Relaxed point defects in CaIn2P2 (R-3m)

Each is one defect in a periodic cell, named by the atoms that it adds and removes. Nearby atoms may have rearranged, and its site needn't be the most stable one. Unless it was free, the lattice is the bulk crystal's, which may come from another functional.

One interstitial H atom (Ca10HIn20P20, charge +1), loosely relaxed in r2SCAN:
51
Lattice="4.0533 4.6803 8.7325 10.1331 -3.5102 0 6.0799 5.8504 -8.7325" pbc="T T T"
P 10.14 3.504 -6.916
P 14.19 3.505 -6.912
In 14.175 1.164 -5.775
In 8.118 4.692 -5.761
In 12.161 4.674 -5.746
In 14.05 1.086 -2.987
In 6.073 1.16 -2.975
In 10.135 1.152 -2.966
In 8.24 4.61 -2.983
In 12.178 4.687 -2.964
In 16.222 4.846 -2.986
In 10.143 8.199 -2.972
P 6.076 5.857 -2.049
P 10.14 -1.169 -1.781
P 4.046 2.32 -1.776
P 8.105 2.323 -1.788
P 12.142 2.349 -1.774
P 10.151 5.863 -1.772
P 14.181 5.875 -1.775
P 18.258 5.867 -1.769
H 6.083 5.849 -0.574
Ca 0.015 0.016 0.019
Ca 4.054 -0.019 0.015
Ca 8.112 -0.015 0.013
Ca 12.155 -0.002 0.019
Ca 6.076 3.405 0.025
Ca 10.124 3.505 0.024
Ca 14.106 3.56 0.024
Ca 12.169 7.033 0.028
Ca 16.217 7.033 0.017
Ca 8.193 7.076 0.032
P 2.033 1.172 1.817
P 6.083 1.155 1.814
P 10.134 1.167 1.806
P 14.203 1.176 1.765
P 8.088 4.687 1.763
P 12.15 4.68 1.815
P 16.21 4.661 1.772
P 10.145 8.198 1.83
In 10.134 -1.169 2.965
In 8.106 2.348 2.973
In 12.168 2.33 2.974
In 4.06 2.354 2.971
In 6.076 5.845 2.974
In 10.111 5.841 2.973
In 14.188 5.84 2.976
In 8.103 2.37 5.765
In 12.176 2.355 5.766
In 6.07 5.832 5.767
P 10.138 3.513 6.942
P 6.075 3.51 6.957

One interstitial H atom (Ca10HIn20P20, charge -1), relaxed in r2SCAN:
51
Lattice="4.0533 4.6803 8.7325 10.1331 -3.5102 0 6.0799 5.8504 -8.7325" pbc="T T T"
P 14.209 3.534 -6.953
P 10.141 3.495 -6.945
In 14.195 1.202 -5.797
In 8.108 4.675 -5.799
In 12.176 4.708 -5.807
In 6.082 1.164 -3.011
In 10.14 1.165 -3.009
In 14.195 1.175 -3.004
In 8.11 4.69 -3.003
In 12.167 4.694 -3.009
In 16.212 4.685 -2.984
In 10.153 8.189 -2.968
P 10.143 -1.161 -1.805
P 4.049 2.339 -1.839
P 8.109 2.341 -1.838
P 12.162 2.347 -1.836
P 6.084 5.848 -1.811
P 10.132 5.842 -1.803
P 14.183 5.865 -1.804
P 18.236 5.851 -1.787
Ca 4.066 0.004 -0.011
Ca 8.083 -0.001 -0.015
Ca 12.162 0.006 -0.039
Ca 6.094 3.487 -0.043
Ca 10.137 3.517 -0.031
Ca 14.183 3.53 -0.034
Ca 8.105 7.022 -0.014
Ca 12.164 6.999 0.008
Ca 16.225 7.031 0.008
P 2.014 1.112 1.696
P 10.084 1.189 1.691
P 14.241 1.193 1.669
P 6.03 1.19 1.776
P 12.165 4.623 1.775
P 8.108 4.676 1.766
P 16.224 4.682 1.781
P 10.133 8.171 1.78
In 8.072 2.321 2.92
In 6.077 5.843 2.932
In 10.162 5.809 2.929
In 14.157 5.815 2.932
In 10.285 -1.084 2.976
In 12.159 2.076 3.003
In 3.845 2.46 2.999
H 12.19 0.032 3.589
In 8.112 2.34 5.725
In 6.073 5.837 5.734
In 12.161 2.358 5.763
P 6.1 3.511 6.935
P 10.122 3.517 6.929
Ca 14.168 1.162 8.709

One interstitial H atom (Ca10HIn20P20, atomic moments summing to 0.5 μB), loosely relaxed in r2SCAN:
51
Lattice="4.0533 4.6803 8.7325 10.1331 -3.5102 0 6.0799 5.8504 -8.7325" pbc="T T T"
P 10.145 3.508 -6.963
P 14.191 3.511 -6.939
In 14.187 1.17 -5.783
In 8.106 4.662 -5.799
In 12.157 4.69 -5.774
In 14.125 1.128 -3.004
In 6.087 1.179 -2.967
In 10.132 1.175 -2.96
In 8.184 4.633 -3.016
In 12.169 4.68 -2.977
In 16.219 4.761 -3.012
In 10.14 8.186 -2.964
P 6.091 5.847 -2.011
P 10.136 -1.164 -1.788
P 4.053 2.342 -1.786
P 8.105 2.346 -1.776
P 12.164 2.347 -1.787
P 10.137 5.848 -1.789
P 18.241 5.848 -1.788
P 14.188 5.852 -1.794
H 6.072 5.854 -0.073
Ca 4.056 0.002 -0.003
Ca 8.105 0.005 0.001
Ca 12.161 0.004 0.007
Ca 10.137 3.517 0.011
Ca 14.241 3.481 -0.001
Ca 6.074 3.569 0.013
Ca 8.054 6.982 0.005
Ca 12.164 7.018 -0.004
Ca 16.216 7.018 0
P 2.025 1.16 1.793
P 6.077 1.183 1.787
P 10.13 1.177 1.785
P 14.166 1.155 1.82
P 8.126 4.671 1.818
P 12.18 4.675 1.787
P 16.201 4.699 1.81
P 10.125 8.174 1.782
In 10.133 -1.165 2.942
In 6.076 5.853 2.948
In 4.043 2.331 2.98
In 8.107 2.334 2.975
In 12.149 2.341 2.978
In 10.152 5.84 2.974
In 14.182 5.864 2.979
In 6.081 5.852 5.749
In 8.109 2.349 5.765
In 12.165 2.347 5.769
P 6.08 3.515 6.94
P 10.135 3.518 6.942
Ca 4.055 4.678 8.728
